Relaxed structures: Cu(111) on Pb-ended PbTiO3(100) (tetragonal perovskite structure)

The metal film is strained to fit the substrate, and the learned potential PET-MAD placed it. DFT then relaxed the substrate's upper half and the film's two nearest planes, with the rest of the film rigid.

The substrate's slab alone (18 O, 6 Pb and 6 Ti atoms), relaxed in r2SCAN+rVV10:
30
Lattice="0 4.215 0 -7.7487 0 0 0 0 29.3904" pbc="T T F"
O -3.875 1.622 5.5
O 0 1.622 5.5
O -5.812 3.693 5.649
O -1.938 3.693 5.649
Ti -5.812 1.942 5.698
Ti -1.937 1.942 5.698
Pb -3.874 4.158 7.38
Pb 0 4.158 7.38
O -5.812 1.634 7.504
O -1.938 1.634 7.504
O -3.874 1.606 9.474
O 0 1.606 9.474
Ti -5.812 1.966 9.474
Ti -1.937 1.966 9.474
O -5.812 3.73 9.474
O -1.937 3.73 9.474
Pb -3.875 0.032 11.336
Pb 0 0.032 11.336
O -5.812 1.607 11.375
O -1.937 1.607 11.375
O -3.874 1.58 13.326
O 0 1.58 13.326
Ti -5.811 1.978 13.375
Ti -1.937 1.978 13.375
O -5.811 3.755 13.375
O -1.937 3.755 13.375
Pb -3.875 0.194 15.19
Pb 0 0.194 15.19
O -5.811 1.59 15.208
O -1.937 1.59 15.208

The strained film alone (24 Cu atoms), relaxed in r2SCAN+rVV10:
24
Lattice="0 4.215 0 -7.7487 0 0 0 0 29.3904" pbc="T T F"
Cu -5.424 0.661 17.465
Cu -2.841 0.661 17.465
Cu -0.258 0.661 17.465
Cu -6.715 2.768 17.465
Cu -4.133 2.768 17.465
Cu -1.55 2.768 17.465
Cu -6.717 0.035 19.508
Cu -4.134 0.035 19.508
Cu -1.552 0.035 19.508
Cu -5.426 2.142 19.508
Cu -2.843 2.142 19.508
Cu -0.26 2.142 19.508
Cu -6.718 1.506 21.564
Cu -4.135 1.506 21.564
Cu -1.552 1.506 21.564
Cu -5.426 3.614 21.564
Cu -2.843 3.614 21.564
Cu -0.26 3.614 21.564
Cu -5.426 0.804 23.619
Cu -2.843 0.804 23.619
Cu -0.26 0.804 23.619
Cu -6.718 2.911 23.619
Cu -4.135 2.911 23.619
Cu -1.552 2.911 23.619
